Relaxed structures: Al0.875Ga0.125P0.125Sb0.875/In0.6875Al0.3125P0.5Sb0.5 on InAs(001)

Each layer is strained to the substrate's lattice, and an alloy is one quasirandom cell.

Bulk Al0.875Ga0.125P0.125Sb0.875, strained in its (001) plane (14 Al, 2 Ga, 2 P and 14 Sb atoms), relaxed in r2SCAN+rVV10:
32
Lattice="8.6069 0 0 0 8.6069 0 0 0 12.0957" pbc="T T T"
Al 0.018 4.138 0.635
Al 0.143 0.142 0.761
Al 4.299 4.293 0.755
Al 4.137 0.022 0.883
P 2.115 0.045 2.222
Sb 6.472 0.022 2.206
Sb 2.128 4.282 2.243
Sb 6.489 4.28 2.225
Al 2.129 6.63 3.609
Ga 2.15 2.016 3.66
Al 6.471 6.468 3.741
Al 6.451 2.139 3.771
Sb 0.032 2.127 5.244
Sb 0.033 6.48 5.239
Sb 4.267 2.121 5.253
Sb 4.268 6.491 5.256
Ga 4.301 0.026 6.839
Al 0.026 4.305 6.765
Al 4.277 4.282 6.805
Al 0.004 8.605 6.797
Sb 2.134 0.027 8.354
Sb 6.476 0.028 8.352
Sb 2.126 4.264 8.361
Sb 6.481 4.268 8.358
Al 2.146 6.452 9.831
Al 6.462 6.474 9.869
Al 2.002 2.143 9.964
Al 6.62 2.121 9.993
P 0.033 2.112 11.389
Sb 4.288 2.121 11.363
Sb 0.027 6.474 11.398
Sb 4.277 6.492 11.389

Bulk In0.6875Al0.3125P0.5Sb0.5, strained in its (001) plane (5 Al, 11 In, 8 P and 8 Sb atoms), relaxed in r2SCAN+rVV10:
32
Lattice="8.6069 0 0 0 8.6069 0 0 0 12.0913" pbc="T T T"
In 4.449 4.189 0.757
In 4.318 0.087 0.917
In 8.399 4.359 0.927
In 8.591 8.57 1.083
P 2.211 0.035 2.375
Sb 2.174 4.263 2.375
P 6.385 8.519 2.449
P 6.361 4.379 2.474
Al 6.281 6.468 3.729
In 6.415 2.125 3.849
In 2.334 6.602 3.871
In 2.173 1.991 3.99
Sb 8.488 6.564 5.223
P 8.562 1.997 5.294
P 4.466 6.504 5.309
P 4.336 2.117 5.397
Al 4.34 4.324 6.494
Al 4.46 0.002 6.636
In 0.026 4.154 6.65
Al 8.434 0.136 6.76
P 6.406 0.08 8.034
Sb 2.178 8.586 8.111
Sb 2.313 4.337 8.206
Sb 6.344 4.261 8.17
In 6.449 6.654 9.572
Al 2.165 6.489 9.723
In 6.304 1.981 9.759
In 2.323 2.123 9.924
Sb 0.034 6.518 11.28
Sb 4.274 6.505 11.289
P 4.383 2.077 11.425
Sb 8.549 2.107 11.411

A superlattice of the two layers (27 Al, 3 Ga, 18 In, 17 P and 31 Sb atoms), relaxed in r2SCAN:
96
Lattice="8.6069 0 0 0 8.6069 0 0 0 36.2898" pbc="T T T"
Al 4.317 4.313 0.596
Al 0.002 4.155 0.712
Al 4.219 0.002 0.754
Al 0.123 0.11 0.86
P 2.199 0.015 2.161
Sb 6.441 0.012 2.245
Sb 2.195 4.305 2.183
Sb 6.425 4.285 2.21
Ga 2.205 2.012 3.594
Al 2.182 6.628 3.584
Al 6.428 2.151 3.768
Al 6.44 6.451 3.754
Sb 0.058 2.131 5.183
Sb 0.05 6.474 5.194
Sb 4.265 2.124 5.269
Sb 4.267 6.485 5.29
Al 0.038 4.301 6.736
Al 0.013 0.001 6.76
Al 4.274 4.278 6.825
Ga 4.301 0.028 6.855
Sb 6.492 0.026 8.348
Sb 2.125 0.025 8.358
Sb 2.118 4.263 8.365
Sb 6.495 4.266 8.353
Al 2.146 6.448 9.84
Al 6.463 6.472 9.877
Al 1.999 2.144 9.969
Al 6.621 2.12 9.996
P 0.033 2.114 11.392
Sb 4.283 2.127 11.379
Sb 0.029 6.47 11.408
Sb 4.272 6.483 11.415
Al 0.014 4.132 12.743
Al 0.147 0.145 12.856
Al 4.295 4.285 12.9
Al 4.12 0.027 13
Sb 6.479 0.027 14.282
P 2.093 0.055 14.356
Sb 2.101 4.271 14.382
Sb 6.506 4.27 14.358
Al 2.095 6.63 15.736
Ga 2.115 2.016 15.841
Al 6.494 6.494 15.833
Al 6.479 2.107 15.89
Sb 4.297 2.094 17.344
Sb 4.277 6.507 17.278
Sb 0.008 6.52 17.389
Sb 8.595 2.092 17.46
In 4.382 4.311 19.007
In 8.459 4.34 19.11
In 4.318 8.592 19.142
In 8.572 8.572 19.273
P 2.195 0.004 20.591
P 6.381 4.392 20.648
Sb 2.158 4.285 20.664
P 6.386 8.511 20.678
Al 6.299 6.461 21.962
In 6.405 2.137 22.065
In 2.179 1.97 22.21
In 2.304 6.618 22.153
P 8.559 1.994 23.527
P 4.469 6.504 23.545
Sb 8.469 6.562 23.507
P 4.335 2.117 23.635
Al 4.336 4.325 24.746
Al 4.461 0.002 24.888
In 0.025 4.14 24.915
Al 8.427 0.147 25.018
P 6.401 0.086 26.294
Sb 6.336 4.26 26.434
Sb 2.178 8.589 26.382
Sb 2.315 4.337 26.477
In 6.447 6.661 27.836
In 6.299 1.978 28.03
Al 2.168 6.489 28.006
In 2.327 2.126 28.209
Sb 0.024 6.523 29.559
Sb 4.285 6.518 29.579
P 4.391 2.069 29.717
Sb 8.539 2.11 29.691
In 4.486 4.19 31.133
In 4.315 0.091 31.332
In 8.356 4.364 31.301
In 8.588 8.575 31.464
Sb 2.17 4.267 32.674
P 2.192 0.05 32.787
P 6.357 4.379 32.918
P 6.399 8.521 32.872
Al 6.281 6.489 34.187
In 2.319 6.561 34.214
In 6.434 2.103 34.313
In 2.159 2.061 34.353
P 4.4 6.503 35.71
Sb 8.532 6.48 35.66
P 0.005 2.092 35.784
P 4.296 2.112 35.794
